Relaxed structures: C2/m CoGe(001) on P-4m2 InGaSb2(112) [zincblende (110)]

5 cells of CoGe(001) on 2 of InGaSb2(112), with [1-10] along [1-10]; the film is strained by +4.2% and +1.1% in the plane and −1.3% along its normal. The learned potential PET-MAD placed the film on the substrate, for up to three pairs of terminations. DFT then relaxed up to 6 Å on each side of the interface, with the rest of the substrate held and the rest of the film rigid, and the same atoms of each slab alone.

The strained slab of C2/m CoGe(001) alone (60 Co and 60 Ge atoms), relaxed in r2SCAN+rVV10:
120
Lattice="6.2857 0 0 0 17.9242 0 0 0 26.88" pbc="T T F"
Ge 1.052 1.316 7.043
Co 2.978 2.679 6.957
Ge 2.309 4.901 7.044
Co 4.234 6.264 6.957
Ge 3.566 8.486 7.044
Co 5.491 9.849 6.957
Ge 4.823 12.07 7.044
Co 0.463 13.434 6.957
Ge 6.079 15.655 7.044
Co 1.72 17.018 6.957
Ge 3.77 0.418 7.391
Ge 5.028 4.003 7.391
Ge 6.285 7.587 7.391
Ge 1.256 11.172 7.391
Ge 2.513 14.757 7.391
Co 0.911 3.353 8.085
Co 2.168 6.938 8.085
Co 3.425 10.523 8.085
Co 4.682 14.108 8.085
Co 5.939 17.693 8.085
Ge 3.314 2.595 9.184
Ge 4.571 6.18 9.184
Ge 5.828 9.764 9.184
Ge 0.799 13.349 9.184
Ge 2.056 16.934 9.184
Ge 6.096 1.711 9.532
Ge 1.067 5.296 9.532
Ge 2.324 8.881 9.532
Ge 3.581 12.465 9.533
Ge 4.839 16.05 9.532
Co 4.136 0.343 9.812
Co 5.393 3.928 9.812
Co 0.364 7.513 9.812
Co 1.621 11.098 9.812
Co 2.879 14.683 9.812
Co 1.419 3.187 10.519
Co 2.676 6.772 10.519
Co 3.933 10.356 10.519
Co 5.19 13.941 10.519
Co 0.162 17.526 10.519
Co 3.706 2.448 11.455
Co 4.963 6.033 11.455
Co 6.221 9.618 11.455
Co 1.192 13.203 11.455
Co 2.449 16.788 11.455
Ge 1.695 1.097 11.609
Ge 2.952 4.682 11.61
Ge 4.209 8.267 11.609
Ge 5.466 11.851 11.61
Ge 0.438 15.436 11.61
Ge 4.579 0.186 12.095
Ge 5.837 3.771 12.095
Ge 0.808 7.356 12.095
Ge 2.065 10.941 12.095
Ge 3.322 14.526 12.095
Co 1.781 3.062 12.952
Co 3.039 6.646 12.952
Co 4.296 10.231 12.952
Co 5.553 13.816 12.952
Co 0.524 17.401 12.952
Ge 4.014 2.36 13.807
Ge 5.271 5.944 13.807
Ge 0.243 9.529 13.807
Ge 1.5 13.114 13.807
Ge 2.757 16.699 13.807
Ge 0.611 1.445 14.282
Ge 1.868 5.03 14.282
Ge 3.125 8.614 14.282
Ge 4.382 12.199 14.282
Ge 5.639 15.784 14.282
Co 4.881 0.104 14.492
Co 6.138 3.689 14.492
Co 1.11 7.274 14.492
Co 2.367 10.858 14.492
Co 3.624 14.443 14.492
Co 2.17 2.936 15.328
Co 3.428 6.521 15.328
Co 4.685 10.106 15.328
Co 5.942 13.691 15.328
Co 0.913 17.275 15.328
Co 4.495 2.204 16.127
Co 5.753 5.789 16.127
Co 0.724 9.374 16.127
Co 1.981 12.958 16.127
Co 3.238 16.543 16.127
Ge 2.479 0.843 16.396
Ge 3.737 4.428 16.396
Ge 4.994 8.012 16.396
Ge 6.251 11.597 16.396
Ge 1.222 15.182 16.396
Ge 0.333 3.53 16.785
Ge 1.59 7.115 16.785
Ge 2.847 10.7 16.785
Ge 4.104 14.285 16.785
Ge 5.361 17.87 16.785
Co 2.6 2.797 17.715
Co 3.857 6.382 17.715
Co 5.114 9.967 17.715
Co 0.086 13.552 17.715
Co 1.343 17.136 17.715
Ge 4.916 2.104 18.547
Ge 6.173 5.689 18.547
Ge 1.144 9.274 18.547
Ge 2.402 12.859 18.547
Ge 3.659 16.443 18.547
Co 0.645 3.428 19.043
Co 1.902 7.013 19.043
Co 3.159 10.598 19.043
Co 4.417 14.182 19.043
Co 5.674 17.767 19.043
Ge 1.442 1.167 19.236
Ge 2.699 4.752 19.236
Ge 3.956 8.336 19.236
Ge 5.213 11.921 19.236
Ge 0.184 15.506 19.236
Co 3.131 2.595 19.934
Co 4.388 6.18 19.934
Co 5.645 9.764 19.934
Co 0.617 13.349 19.934
Co 1.874 16.934 19.934
